Relaxed point defects in In2AlN3 (Cmc21)

Each is one defect in a periodic cell, named by the atoms that it adds and removes. Nearby atoms may have rearranged, and its site needn't be the most stable one. Unless it was free, the lattice is the bulk crystal's, which may come from another functional.

Co in place of one In atom (Al12CoIn23N36, charge +1, atomic moments summing to 4.4 μB), loosely relaxed in r2SCAN:
72
Lattice="10.2064 0 0 0 0 10.8834 5.1032 -8.8105 5.4417" pbc="T T T"
N 5.093 -0.774 0.819
In 3.455 -3.958 2.716
In 6.763 -3.942 2.706
Al 10.22 -3.859 2.709
In 1.654 -0.988 2.703
In 8.551 -1.019 2.73
Al 5.096 -0.931 2.715
N 8.671 -4.799 3.274
N 11.755 -4.808 3.261
N 3.544 -1.868 3.261
N 6.641 -1.863 3.273
N 5.116 -5.083 3.527
N 10.225 -2.148 3.525
Al 10.181 -7.905 5.412
Co 6.759 -7.797 5.408
In 13.667 -7.8 5.449
Al 5.15 -4.958 5.415
In 8.527 -4.868 5.439
In 11.859 -4.861 5.432
Al 10.207 -2.003 5.431
In 3.445 -1.946 5.444
In 6.754 -1.915 5.444
N 8.486 -7.06 5.909
N 11.716 -6.949 5.989
N 3.581 -4.061 5.998
N 6.653 -4.003 6.007
N 1.545 -1.074 6.032
N 8.666 -1.059 5.978
N 5.281 -6.746 6.177
N 10.194 -3.728 6.241
N 5.091 -0.782 6.244
In 8.525 -6.912 8.141
Al 5.144 -6.825 8.133
Al 10.212 -3.875 8.143
Al 5.099 -0.936 8.14
In 11.848 -6.889 8.167
In 3.457 -3.968 8.172
In 6.763 -3.95 8.177
In 1.654 -1.019 8.199
In 8.549 -1.012 8.15
N 6.653 -7.748 8.747
N 13.78 -7.727 8.673
N 8.673 -4.827 8.695
N 11.751 -4.803 8.71
N 3.558 -1.87 8.716
N 6.645 -1.861 8.708
N 10.184 -8.027 8.968
N 5.115 -5.119 8.962
N 10.2 -2.16 8.97
Al 10.197 -7.877 10.874
In 6.765 -7.797 10.894
In 13.674 -7.779 10.868
Al 5.116 -4.94 10.87
In 8.574 -4.848 10.882
In 11.861 -4.849 10.88
Al 10.192 -1.957 10.855
In 3.447 -1.888 10.881
In 6.749 -1.91 10.879
N 11.753 -6.945 11.418
N 3.563 -3.984 11.421
N 6.66 -4 11.417
N 8.651 -1.061 11.443
N 1.525 -0.856 11.356
N 8.66 -6.937 11.472
N 5.124 -6.649 11.733
N 10.233 -3.663 11.692
In 8.552 -6.886 13.64
In 11.856 -6.893 13.595
Al 5.09 -6.795 13.638
N 13.762 -7.739 14.168
N 10.2 -8.04 14.408
N 6.632 -7.733 14.379

Co in place of one In atom (Al12CoIn23N36, charge +3, atomic moments summing to 0.8 μB), loosely relaxed in r2SCAN:
72
Lattice="10.2064 0 0 0 0 10.8834 5.1032 -8.8105 5.4417" pbc="T T T"
N 5.088 -0.782 0.837
In 3.451 -3.961 2.72
In 6.765 -3.931 2.703
Al 10.227 -3.846 2.718
Al 5.097 -0.935 2.733
In 1.667 -0.987 2.76
In 8.548 -1.018 2.753
N 8.67 -4.789 3.285
N 11.754 -4.81 3.268
N 3.545 -1.878 3.272
N 6.642 -1.86 3.289
N 5.122 -5.068 3.533
N 10.232 -2.137 3.538
Al 10.18 -7.943 5.41
Co 6.76 -7.804 5.425
Al 5.171 -4.942 5.401
In 11.852 -4.863 5.436
In 8.516 -4.831 5.438
Al 10.211 -2 5.447
In 13.624 -7.812 5.462
In 3.454 -1.973 5.462
In 6.755 -1.906 5.455
N 8.365 -7.105 5.888
N 11.674 -6.947 6.006
N 3.589 -4.109 6.02
N 6.653 -4.002 6.032
N 8.669 -1.05 5.982
N 5.384 -6.808 6.145
N 1.557 -1.084 6.058
N 10.192 -3.732 6.249
N 5.085 -0.793 6.252
In 8.541 -1.004 8.147
Al 5.094 -0.947 8.143
In 8.518 -6.909 8.199
In 11.838 -6.882 8.185
Al 5.171 -6.84 8.172
In 3.459 -3.995 8.192
In 6.764 -3.941 8.197
Al 10.215 -3.878 8.151
In 1.668 -1.053 8.212
N 13.785 -7.716 8.658
N 8.672 -4.826 8.701
N 11.749 -4.801 8.724
N 3.56 -1.886 8.734
N 6.646 -1.85 8.722
N 6.664 -7.76 8.785
N 10.178 -8.027 8.976
N 5.129 -5.131 8.971
N 10.193 -2.15 8.974
Al 10.156 -1.942 10.843
Al 10.197 -7.886 10.886
In 6.773 -7.806 10.93
In 13.679 -7.772 10.872
Al 5.13 -4.949 10.885
In 8.588 -4.839 10.897
In 11.857 -4.85 10.888
In 3.484 -1.912 10.885
In 6.752 -1.915 10.889
N 1.518 -0.725 11.328
N 11.754 -6.948 11.428
N 3.563 -3.993 11.428
N 6.671 -3.999 11.42
N 8.665 -6.93 11.494
N 8.645 -1.047 11.465
N 10.253 -3.628 11.701
N 5.138 -6.66 11.774
In 8.573 -6.864 13.649
In 11.848 -6.886 13.599
Al 5.059 -6.775 13.678
N 13.748 -7.736 14.197
N 10.186 -8.05 14.418
N 6.626 -7.738 14.511

B in place of one N atom (Al12BIn24N35, charge -2), relaxed in r2SCAN:
72
Lattice="10.2064 0 0 0 0 10.8834 5.1032 -8.8105 5.4417" pbc="T T T"
N 5.127 -0.766 0.815
In 3.46 -3.984 2.719
In 6.764 -3.955 2.702
Al 10.194 -3.89 2.706
In 1.693 -1.051 2.704
In 8.621 -0.986 2.744
Al 5.133 -0.936 2.718
N 6.693 -1.87 3.249
N 8.654 -4.815 3.268
N 11.745 -4.821 3.261
N 3.635 -1.939 3.267
N 5.117 -5.091 3.528
N 10.21 -2.22 3.551
Al 10.219 -7.874 5.411
In 13.631 -7.796 5.423
Al 5.075 -4.906 5.409
In 8.545 -4.842 5.437
In 11.846 -4.841 5.433
Al 10.224 -1.997 5.438
In 3.421 -1.867 5.425
In 6.759 -1.918 5.42
In 6.728 -7.788 5.645
N 8.704 -6.914 5.917
N 11.739 -6.925 5.978
N 3.537 -3.961 5.967
N 6.63 -4.002 5.998
N 8.665 -1.06 5.969
N 1.533 -1.083 6.085
N 4.987 -6.587 6.207
N 10.198 -3.706 6.257
N 5.122 -0.78 6.25
Al 5.003 -6.747 8.116
In 3.422 -3.901 8.135
In 8.549 -1.025 8.139
Al 5.121 -0.944 8.142
In 8.569 -6.908 8.153
In 11.822 -6.866 8.154
In 6.755 -4.009 8.182
Al 10.203 -3.841 8.152
In 1.647 -0.979 8.237
B 6.653 -7.768 8.622
N 13.685 -7.704 8.704
N 8.694 -4.774 8.722
N 11.74 -4.773 8.708
N 6.654 -1.892 8.706
N 3.575 -1.84 8.717
N 10.261 -8.051 8.997
N 5.022 -5.038 8.971
N 10.182 -2.15 8.969
In 6.771 -7.794 10.807
Al 10.221 -7.872 10.886
In 13.697 -7.767 10.867
Al 5.091 -4.95 10.871
In 8.55 -4.917 10.884
In 11.856 -4.842 10.879
Al 10.199 -2.024 10.859
In 3.477 -1.921 10.884
In 6.775 -1.923 10.882
N 11.771 -6.933 11.424
N 3.557 -4.008 11.44
N 6.644 -4.013 11.412
N 1.557 -1.146 11.361
N 8.675 -1.068 11.443
N 8.701 -6.961 11.534
N 5.104 -6.629 11.747
N 10.186 -3.728 11.693
In 11.857 -6.899 13.583
Al 5.117 -6.812 13.627
In 8.533 -6.923 13.683
N 13.76 -7.751 14.142
N 6.627 -7.73 14.278
N 10.243 -8.061 14.41

B in place of one N atom (Al12BIn24N35), loosely relaxed in r2SCAN:
72
Lattice="10.2064 0 0 0 0 10.8834 5.1032 -8.8105 5.4417" pbc="T T T"
N 5.003 -0.685 0.799
In 3.42 -3.959 2.733
In 6.714 -3.892 2.742
Al 10.17 -3.857 2.712
In 1.669 -1 2.714
In 8.574 -0.956 2.674
Al 5.092 -0.892 2.693
N 6.654 -1.787 3.233
N 8.614 -4.785 3.297
N 11.712 -4.789 3.283
N 3.581 -1.87 3.253
N 5.097 -5.139 3.544
N 10.191 -2.138 3.505
In 6.265 -8.209 5.162
Al 10.107 -7.775 5.439
In 13.639 -7.705 5.423
Al 4.875 -5.25 5.404
In 8.475 -4.411 5.443
In 3.54 -1.947 5.409
In 6.866 -1.938 5.438
Al 10.255 -1.927 5.389
In 11.805 -4.836 5.451
N 1.634 -1.092 5.897
N 11.678 -6.919 5.978
N 3.584 -4.052 6.007
N 8.751 -0.946 5.954
B 7.251 -6.58 6.134
N 8.677 -6.576 6.096
N 5.16 -0.781 6.24
N 10.274 -3.595 6.287
N 6.285 -5.617 6.624
In 1.645 -1.138 8.039
In 11.892 -6.865 8.134
In 6.751 -3.968 8.141
In 8.533 -0.992 8.121
Al 5.081 -0.919 8.14
Al 5.267 -6.665 8.208
In 3.445 -3.962 8.186
Al 10.197 -3.846 8.168
In 8.614 -6.821 8.333
N 13.867 -7.641 8.609
N 11.736 -4.789 8.717
N 3.551 -1.874 8.694
N 6.621 -1.867 8.684
N 6.704 -7.732 8.759
N 8.662 -4.74 8.786
N 10.245 -8.012 8.981
N 10.174 -2.142 8.966
N 5.082 -5.014 9.06
In 13.654 -7.714 10.821
Al 10.222 -7.87 10.882
In 6.744 -7.796 10.945
Al 5.062 -4.888 10.917
In 8.461 -4.85 10.94
In 11.809 -4.828 10.893
Al 10.105 -2.099 10.866
In 3.424 -1.924 10.868
In 6.689 -1.856 10.871
N 11.74 -6.913 11.414
N 8.607 -1.059 11.385
N 8.66 -6.944 11.451
N 3.508 -3.994 11.464
N 6.582 -3.94 11.472
N 1.475 -1.304 11.455
N 5.088 -6.603 11.659
N 10.119 -3.767 11.711
Al 5.027 -6.831 13.521
In 8.453 -6.878 13.647
In 11.786 -6.879 13.592
N 6.549 -7.862 13.923
N 13.674 -7.733 14.074
N 10.117 -8.014 14.429

B in place of one N atom (Al12BIn24N35, charge +2), loosely relaxed in r2SCAN:
72
Lattice="10.2064 0 0 0 0 10.8834 5.1032 -8.8105 5.4417" pbc="T T T"
N 5.056 -0.727 0.85
In 6.699 -3.986 2.672
In 3.407 -3.934 2.728
Al 10.196 -3.866 2.66
In 8.519 -1.053 2.724
Al 5.078 -0.974 2.73
In 1.578 -0.899 2.795
N 8.635 -4.812 3.143
N 11.72 -4.786 3.288
N 6.612 -1.914 3.253
N 3.502 -1.829 3.274
N 5.06 -5.113 3.519
N 10.16 -2.185 3.524
In 6.664 -7.833 5.339
In 8.54 -4.753 5.32
Al 10.163 -7.871 5.402
Al 5.073 -4.946 5.416
In 6.759 -1.965 5.416
Al 10.185 -2.016 5.415
In 3.437 -1.943 5.443
In 13.606 -7.827 5.46
In 11.834 -4.835 5.452
N 8.579 -6.882 5.751
N 11.692 -6.94 5.991
N 3.54 -4.024 6.018
N 6.62 -4.032 5.965
N 1.532 -1.1 5.978
N 8.642 -1.084 5.997
N 10.182 -3.71 6.235
N 5.085 -6.668 6.267
N 5.117 -0.912 6.349
In 8.252 -6.622 7.802
In 11.782 -6.868 8.149
Al 4.864 -6.749 8.115
In 6.653 -3.859 8.133
Al 10.165 -3.815 8.131
In 1.641 -1.031 8.124
In 3.379 -3.93 8.185
Al 5.079 -0.975 8.221
In 8.533 -1.03 8.18
N 8.568 -4.637 8.628
N 13.652 -7.759 8.719
N 11.677 -4.812 8.722
N 3.524 -1.869 8.781
N 6.627 -1.835 8.783
N 5.065 -5.116 8.962
N 10.214 -2.127 8.984
N 10.334 -8.163 9.229
B 9.129 -7.47 9.546
In 6.584 -7.894 10.66
In 8.519 -4.807 10.777
In 13.642 -7.815 10.901
N 8.736 -7.106 10.919
Al 5.073 -4.945 10.861
In 11.844 -4.857 10.892
Al 10.177 -1.999 10.88
In 3.395 -1.904 10.95
In 6.716 -1.915 10.93
Al 10.45 -8.042 11.14
N 3.542 -4.004 11.439
N 6.62 -4.03 11.4
N 8.628 -1.084 11.45
N 1.493 -1.039 11.502
N 11.812 -6.918 11.552
N 5.103 -6.662 11.654
N 10.177 -3.734 11.652
Al 5.084 -6.809 13.556
In 8.534 -6.901 13.7
In 11.905 -6.86 13.7
N 6.635 -7.745 14.068
N 13.787 -7.757 14.185
N 10.202 -8.033 14.377

B in place of one N atom (Al12BIn24N35, charge +4), loosely relaxed in r2SCAN:
72
Lattice="10.2064 0 0 0 0 10.8834 5.1032 -8.8105 5.4417" pbc="T T T"
N 5.035 -0.72 0.853
In 3.417 -3.954 2.717
In 6.647 -3.859 2.748
Al 10.227 -3.859 2.713
In 1.593 -1.06 2.689
In 8.501 -1.051 2.711
Al 5.013 -0.861 2.737
N 8.609 -4.762 3.162
N 11.733 -4.816 3.288
N 3.505 -1.835 3.26
N 6.56 -1.761 3.342
N 5.089 -5.099 3.536
N 10.174 -2.154 3.539
In 6.575 -7.883 5.181
Al 10.176 -7.884 5.402
In 13.572 -7.837 5.431
Al 5.087 -4.941 5.428
In 8.534 -4.813 5.388
In 3.436 -1.964 5.419
Al 10.175 -2.022 5.441
In 11.848 -4.859 5.451
In 6.758 -1.948 5.507
N 8.526 -6.969 5.7
N 11.691 -6.947 5.982
N 3.551 -4.026 6.006
N 1.54 -1.113 5.976
N 8.655 -1.079 6.003
N 6.65 -4.047 6.053
N 5.078 -6.687 6.192
N 10.163 -3.747 6.279
N 5.064 -0.832 6.27
In 7.864 -7.193 7.717
Al 4.852 -6.712 8.031
In 11.812 -6.861 8.116
In 6.784 -4.018 8.22
Al 10.224 -4.009 8.164
In 3.465 -3.933 8.168
In 1.615 -1.199 8.157
Al 5.092 -0.987 8.155
In 8.546 -1.044 8.164
N 13.715 -7.767 8.688
N 11.806 -4.827 8.72
N 6.647 -1.936 8.716
N 3.552 -1.88 8.755
N 8.847 -5.299 8.873
N 9.978 -7.755 9.014
N 5.129 -5.15 8.968
N 10.127 -2.288 8.977
B 9.179 -6.601 9.565
In 13.656 -7.83 10.863
Al 5.07 -4.937 10.865
In 11.865 -4.872 10.883
Al 10.155 -2.032 10.86
In 3.416 -1.924 10.918
In 6.678 -1.863 10.889
Al 10.295 -7.971 10.991
N 8.718 -6.859 10.986
In 8.482 -4.679 11.155
In 6.771 -7.823 11.288
N 11.771 -6.967 11.439
N 3.541 -4.008 11.434
N 1.483 -1.062 11.382
N 8.612 -1.104 11.434
N 6.558 -3.948 11.452
N 5.069 -6.638 11.655
N 10.248 -3.706 11.712
Al 5.049 -6.778 13.55
In 11.903 -6.889 13.61
N 6.65 -7.794 13.871
In 8.59 -6.877 13.875
N 13.789 -7.771 14.166
N 10.255 -8.069 14.381

B in place of one N atom (Al12BIn24N35, charge +1, atomic moments summing to 0.6 μB), loosely relaxed in r2SCAN:
72
Lattice="10.2064 0 0 0 0 10.8834 5.1032 -8.8105 5.4417" pbc="T T T"
N 5.069 -0.736 0.85
In 6.714 -3.984 2.679
In 3.411 -3.932 2.73
Al 10.191 -3.874 2.672
Al 5.094 -0.967 2.729
In 8.54 -1.028 2.725
In 1.593 -0.893 2.829
N 8.638 -4.821 3.169
N 6.633 -1.907 3.246
N 11.723 -4.789 3.288
N 3.526 -1.838 3.277
N 5.063 -5.111 3.5
N 10.161 -2.193 3.53
Al 10.152 -7.869 5.42
In 6.658 -7.815 5.362
In 13.587 -7.825 5.435
Al 5.056 -4.937 5.394
In 8.53 -4.795 5.361
In 6.763 -1.961 5.41
Al 10.183 -2.024 5.421
In 3.439 -1.93 5.446
In 11.827 -4.834 5.454
N 8.579 -6.906 5.78
N 11.684 -6.936 5.991
N 3.531 -4.011 6.007
N 6.606 -4.025 5.953
N 1.531 -1.127 6.013
N 8.645 -1.079 5.99
N 5.023 -6.656 6.202
N 10.173 -3.715 6.243
N 5.123 -0.9 6.351
In 8.017 -6.641 7.858
In 11.797 -6.868 8.146
Al 4.952 -6.714 8.073
In 6.648 -3.867 8.128
Al 10.155 -3.827 8.14
In 1.637 -1.036 8.147
In 3.367 -3.916 8.178
Al 5.085 -0.97 8.225
In 8.536 -1.038 8.172
N 8.558 -4.633 8.641
N 13.713 -7.724 8.691
N 11.674 -4.812 8.725
N 3.529 -1.859 8.793
N 6.629 -1.837 8.779
N 5.032 -5.076 8.96
N 10.207 -2.137 8.998
N 10.366 -8.164 9.223
B 9.144 -7.482 9.498
In 6.609 -7.927 10.652
In 8.522 -4.825 10.773
In 13.666 -7.808 10.874
N 8.751 -7.111 10.89
Al 5.072 -4.94 10.856
In 11.844 -4.855 10.893
Al 10.176 -2.001 10.894
In 6.72 -1.924 10.926
In 3.394 -1.896 10.961
Al 10.453 -8.031 11.125
N 3.54 -4.001 11.446
N 6.623 -4.034 11.405
N 8.626 -1.081 11.448
N 11.828 -6.92 11.542
N 1.488 -1.039 11.523
N 5.126 -6.663 11.641
N 10.174 -3.739 11.664
Al 5.089 -6.812 13.544
In 8.539 -6.911 13.702
In 11.902 -6.864 13.691
N 6.632 -7.748 14.077
N 13.787 -7.763 14.157
N 10.213 -8.036 14.39

B in place of one N atom (Al12BIn24N35, charge +3, atomic moments summing to 0.6 μB), loosely relaxed in r2SCAN:
72
Lattice="10.2064 0 0 0 0 10.8834 5.1032 -8.8105 5.4417" pbc="T T T"
N 5.042 -0.726 0.846
In 3.415 -3.941 2.727
Al 10.222 -3.866 2.718
In 8.517 -1.049 2.72
Al 5.012 -0.863 2.727
In 6.655 -3.871 2.754
In 1.582 -0.967 2.792
N 8.611 -4.78 3.155
N 11.734 -4.818 3.289
N 3.509 -1.828 3.268
N 6.563 -1.763 3.32
N 5.08 -5.111 3.518
N 10.162 -2.182 3.558
In 6.563 -7.896 5.234
Al 10.18 -7.888 5.397
In 13.563 -7.837 5.41
Al 5.076 -4.956 5.408
In 8.543 -4.806 5.374
In 3.439 -1.96 5.426
In 11.846 -4.854 5.45
Al 10.17 -2.04 5.451
In 6.755 -1.948 5.482
N 8.544 -6.964 5.655
N 11.689 -6.945 5.975
N 6.642 -4.051 6.023
N 3.555 -4.026 5.998
N 1.535 -1.143 6.003
N 8.65 -1.088 6.004
N 5.035 -6.685 6.192
N 10.163 -3.754 6.301
N 5.077 -0.832 6.275
In 7.833 -7.008 7.692
Al 4.879 -6.717 8.04
In 11.823 -6.864 8.115
In 6.756 -4.014 8.198
Al 10.245 -3.992 8.189
In 3.461 -3.921 8.164
In 1.62 -1.153 8.163
In 8.555 -1.057 8.167
Al 5.099 -0.988 8.161
N 13.724 -7.766 8.697
N 11.823 -4.822 8.724
N 6.653 -1.941 8.722
N 3.556 -1.871 8.764
N 8.924 -5.26 8.919
N 10.02 -7.763 9.016
N 5.107 -5.139 8.977
N 10.149 -2.275 8.998
B 9.2 -6.606 9.556
In 13.653 -7.829 10.872
Al 5.065 -4.942 10.874
In 11.859 -4.876 10.888
Al 10.166 -2.029 10.886
In 3.407 -1.917 10.933
In 6.686 -1.877 10.898
Al 10.283 -7.973 10.985
In 6.724 -7.879 10.961
N 8.703 -6.886 10.96
In 8.482 -4.71 11.144
N 11.761 -6.973 11.441
N 3.537 -4.01 11.447
N 8.617 -1.098 11.438
N 6.557 -3.956 11.455
N 1.483 -1.071 11.457
N 5.103 -6.659 11.642
N 10.241 -3.712 11.722
Al 5.072 -6.804 13.538
In 11.892 -6.889 13.604
In 8.541 -6.907 13.903
N 6.62 -7.81 13.958
N 13.781 -7.773 14.139
N 10.253 -8.075 14.375

B in place of one N atom (Al24BIn48N71, charge -1, atomic moments summing to 0.6 μB), relaxed in r2SCAN:
144
Lattice="0 -11.7473 5.4417 10.2064 5.8737 5.4417 -10.2064 5.8737 5.4417" pbc="T T T"
Al -0.012 -3.902 2.717
In 1.663 -1.087 2.691
In -1.614 -1.017 2.741
In -3.504 1.921 2.724
In 3.503 1.94 2.682
Al -0.13 2.07 2.739
B 1.62 1.016 3.225
N -1.626 1.079 3.287
N -0.02 -2.227 3.553
N -0.058 3.763 3.555
Al -0.003 -7.875 5.442
In -1.648 -4.849 5.44
Al 0.008 -2.011 5.438
In -3.442 -1.915 5.439
In 3.433 -1.907 5.433
Al -5.106 0.921 5.436
Al 5.1 0.931 5.437
In 1.601 1.041 5.443
In -6.729 3.934 5.441
In 3.453 3.926 5.431
In 1.652 -4.856 5.459
In -1.652 1.026 5.458
Al -0.015 3.875 5.455
In -3.447 3.954 5.455
In 6.757 3.955 5.461
N -8.648 4.737 5.92
N -1.547 -6.936 5.995
N 1.542 -6.947 6.004
N -3.558 -4.003 5.99
N 3.564 -4.005 6
N -1.536 -1.067 6.001
N 1.537 -1.08 6.039
N -6.648 1.845 5.997
N -3.573 1.865 6.003
N 3.563 1.857 6.032
N 6.645 1.867 6.007
N -1.549 4.819 6.013
N 1.544 4.791 6.001
N 8.676 4.794 6.003
N -0.037 -9.574 6.276
N -0.002 -3.717 6.271
N -5.094 -0.782 6.26
N 5.097 -0.778 6.265
N -0.047 2.191 6.314
N -5.097 5.105 6.258
N 5.097 5.095 6.262
Al -5.102 -6.812 8.15
In -1.684 -6.856 8.164
In 1.659 -6.93 8.182
Al 5.125 -6.784 8.159
In -6.763 -3.968 8.221
In 3.448 -3.96 8.17
In 6.761 -3.951 8.171
In -3.453 -3.947 8.159
Al 0.006 -3.874 8.165
In -8.559 -1.033 8.175
In -1.642 -1.024 8.175
In 1.657 -1.022 8.187
In 8.55 -1.035 8.17
Al -5.095 -0.941 8.154
Al 5.099 -0.938 8.162
In -6.747 1.879 8.171
In -3.452 1.91 8.175
In 3.446 1.908 8.183
In 6.75 1.917 8.175
Al -0.012 2.003 8.188
In -1.648 4.848 8.18
In 1.656 4.836 8.175
Al -5.1 4.933 8.16
Al 5.102 4.929 8.158
In -3.431 7.791 8.171
In 3.436 7.781 8.168
Al 0.004 7.864 8.152
N -3.57 -7.742 8.723
N 3.598 -7.693 8.718
N -1.549 -4.784 8.722
N 1.542 -4.821 8.717
N -6.643 -1.862 8.706
N -3.555 -1.87 8.719
N 3.564 -1.873 8.739
N 6.643 -1.871 8.719
N -8.669 1.048 8.724
N 8.651 1.042 8.713
N -1.548 1.058 8.742
N 1.533 1.067 8.748
N -6.607 3.937 8.714
N -3.551 3.995 8.716
N 3.564 3.996 8.738
N 6.656 4.009 8.712
N -1.528 6.933 8.723
N 1.539 6.927 8.72
N -5.08 -5.112 8.966
N 5.117 -5.081 8.98
N 0.005 -2.17 8.996
N -5.089 0.753 8.988
N 5.102 0.766 8.993
N 0.002 3.709 9.004
N -5.043 6.64 8.985
N 5.078 6.634 8.983
N -0.015 9.565 8.968
Al -5.077 -4.939 10.86
In -1.644 -4.85 10.892
In 1.657 -4.871 10.886
Al 5.1 -4.947 10.875
In 8.549 -4.869 10.897
Al 0.007 -2.007 10.891
In -6.744 -1.894 10.882
In -3.447 -1.916 10.89
In 3.448 -1.921 10.909
In 6.756 -1.922 10.887
Al -5.098 0.938 10.88
Al 5.103 0.93 10.887
In -1.649 1.017 10.908
In 1.657 1.014 10.919
Al 0 3.863 10.894
In 3.454 3.944 10.911
In -3.462 3.957 10.886
In -1.662 6.881 10.891
In 1.648 6.883 10.892
Al -0.002 9.715 10.862
In -8.533 -4.872 11
N -6.593 -3.969 11.354
N -3.543 -4.001 11.438
N 3.559 -4.013 11.44
N 6.638 -4.008 11.436
N -1.536 -1.072 11.445
N -3.557 1.872 11.443
N -1.547 4.794 11.443
N 1.543 4.796 11.448
N 1.543 -1.072 11.472
N 3.565 1.86 11.472
N 0.012 -3.719 11.701
N -5.085 -0.763 11.703
N 5.11 -0.78 11.7
N 0.004 2.158 11.726
N -0.009 8.014 11.702
In -1.649 -1.023 13.613
Al 0.009 1.991 13.626
In 1.65 -1.015 13.66
N 3.57 -1.88 14.147
N -3.551 -1.863 14.167
N -1.543 1.064 14.168
N 1.539 1.065 14.221
N -0.004 3.704 14.432
